Relaxed structures: P6222 NbGe2(0001) on R-3m B(10-11)

1 cell of NbGe2(0001) on 1 of B(10-11), with [2-1-10] along [1-210]; the film is strained by +2.6% and −1.2% in the plane and −0.1% along its normal. The learned potential PET-MAD placed the film on the substrate, for up to three pairs of terminations. DFT then relaxed up to 6 Å on each side of the interface, with the rest of the substrate held and the rest of the film rigid, and the same atoms of each slab alone.

The interface (48 B, 12 Ge and 6 Nb atoms), relaxed in r2SCAN+rVV10:
66
Lattice="4.896 0 0 -2.448 4.4025 0 0 0 40.96" pbc="T T F"
B 2.449 1.077 6.591
B 2.45 2.673 6.639
B -0.899 1.881 7.028
B 0.896 1.88 7.027
B 1.558 0.407 7.886
B 3.336 0.406 7.887
B -1.572 3.313 7.954
B 1.574 3.313 7.952
B -1.005 1.838 8.819
B 1.007 1.838 8.818
B 2.448 0.91 9.303
B 2.448 2.693 9.389
B 0.001 2.365 10.425
B 0 4.169 10.518
B -1.443 3.222 11.002
B 1.443 3.222 11.002
B -0.871 1.752 11.848
B 0.871 1.752 11.848
B 1.577 0.247 11.928
B 3.319 0.247 11.928
B -1.443 3.18 12.775
B 1.443 3.18 12.775
B 0 2.237 13.277
B 0 4.024 13.369
B 2.448 3.739 14.424
B 0 1.123 14.515
B 1.443 0.18 15.017
B 3.453 0.18 15.017
B -0.871 1.608 15.944
B 0.871 1.608 15.944
B -1.577 3.114 15.864
B 1.577 3.114 15.864
B 1.443 0.139 16.791
B 3.453 0.139 16.791
B 2.447 3.6 17.286
B -0.001 0.983 17.387
B 2.444 0.693 18.447
B 2.453 2.492 18.523
B 1.006 1.544 19.02
B 3.883 1.544 19.027
B 1.582 0.082 19.901
B 3.313 0.082 19.883
B -1.577 2.984 19.95
B 1.565 2.981 19.929
B 0.934 1.522 20.795
B 3.949 1.519 20.797
B 2.477 0.651 21.31
B 2.404 2.386 21.34
Ge 2.541 3.207 23.2
Ge -0.052 4.188 23.166
Nb 0 1.495 23.334
Ge 1.298 0.809 25.453
Ge 3.615 2.207 25.464
Nb 1.228 3.714 25.479
Ge 3.665 0.781 27.728
Ge 1.235 2.226 27.723
Nb -1.222 3.709 27.714
Ge 2.446 0.075 29.977
Nb 0.001 1.506 29.978
Ge 2.454 2.936 29.979
Ge 1.24 0.814 32.228
Ge 3.665 2.202 32.228
Nb 1.227 3.709 32.206
Nb -1.217 3.708 34.305
Ge 3.705 0.797 34.54
Ge 1.204 2.227 34.535

The strained slab of P6222 NbGe2(0001) alone (12 Ge and 6 Nb atoms), relaxed in r2SCAN+rVV10:
18
Lattice="4.896 0 0 -2.448 4.4025 0 0 0 25.6" pbc="T T F"
Ge 1.76 3.091 7.045
Ge -0.563 4.359 7.047
Nb -0.625 1.523 7.273
Ge 0.658 0.792 9.374
Ge 2.987 2.255 9.373
Nb 0.599 3.725 9.504
Ge 3.031 0.828 11.671
Ge 0.613 2.219 11.672
Nb -1.851 3.725 11.671
Ge 1.819 0.091 13.934
Nb -0.627 1.522 13.935
Ge 1.827 2.953 13.936
Ge 0.613 0.831 16.185
Ge 3.037 2.218 16.185
Nb 0.599 3.725 16.162
Nb -1.844 3.724 18.261
Ge 3.078 0.814 18.497
Ge 0.577 2.244 18.492
